Relaxed surfaces of KW2O6 (Cmmm)

Miller indices refer to the conventional cell with roughly a = 3.7 Å, b = 18.2 Å, c = 3.8 Å. A slab's termination, or an adsorbate's site, needn't be the most stable one. Unless it was free, the lattice is the bulk crystal's, which may come from another functional.

A (010) slab (4 K, 24 O and 8 W atoms), relaxed in r2SCAN with the first 18 atoms held:
36
Lattice="5.3211 0 0 0.1008 5.3202 0 0 0 33.9295" pbc="T T F"
O 0 0 13.252
O 2.711 2.66 13.252
O 2.661 0 13.676
O 0.05 2.66 13.676
W 4.016 1.33 13.801
W 1.406 3.99 13.801
O 4.016 1.33 15.55
O 1.406 3.99 15.55
K 1.355 1.33 16.965
K 4.066 3.99 16.965
O 4.016 1.33 18.379
O 1.406 3.99 18.379
W 4.016 1.33 20.128
W 1.406 3.99 20.128
O 2.661 0 20.254
O 0.05 2.66 20.254
O 0 0 20.678
O 2.711 2.66 20.678
K 2.661 0 8.618
O 0 0 9.2
O 2.711 2.66 9.2
W 0 0 10.943
W 2.711 2.66 10.943
O 1.426 1.259 11.068
O 3.996 4.062 11.068
O 4.073 1.386 11.488
O 1.349 3.934 11.488
O 4.073 1.386 22.442
O 1.349 3.934 22.442
O 1.426 1.259 22.862
O 3.996 4.062 22.862
W 0 0 22.986
W 2.711 2.66 22.986
O 0 0 24.729
O 2.711 2.66 24.729
K 2.661 0 25.311

A (010) slab (2 K, 12 O and 4 W atoms), relaxed in r2SCAN with the first 8 atoms held:
18
Lattice="3.7268 0 0 0 3.7981 0 0 0 32.515" pbc="T T F"
O 0 0 13.252
O 1.863 1.899 13.676
W 1.863 0 13.801
O 1.863 0 15.55
K 0 1.899 16.965
O 1.863 0 18.379
W 1.863 0 20.128
O 1.863 1.899 20.254
K 1.863 1.899 8.729
O 0 0 9.177
W 0 0 10.993
O 0 1.899 11.002
O 1.863 0 11.485
O 0 0 20.568
O 1.863 0 22.425
O 0 1.899 22.771
W 0 0 23.042
O 0 0 24.719
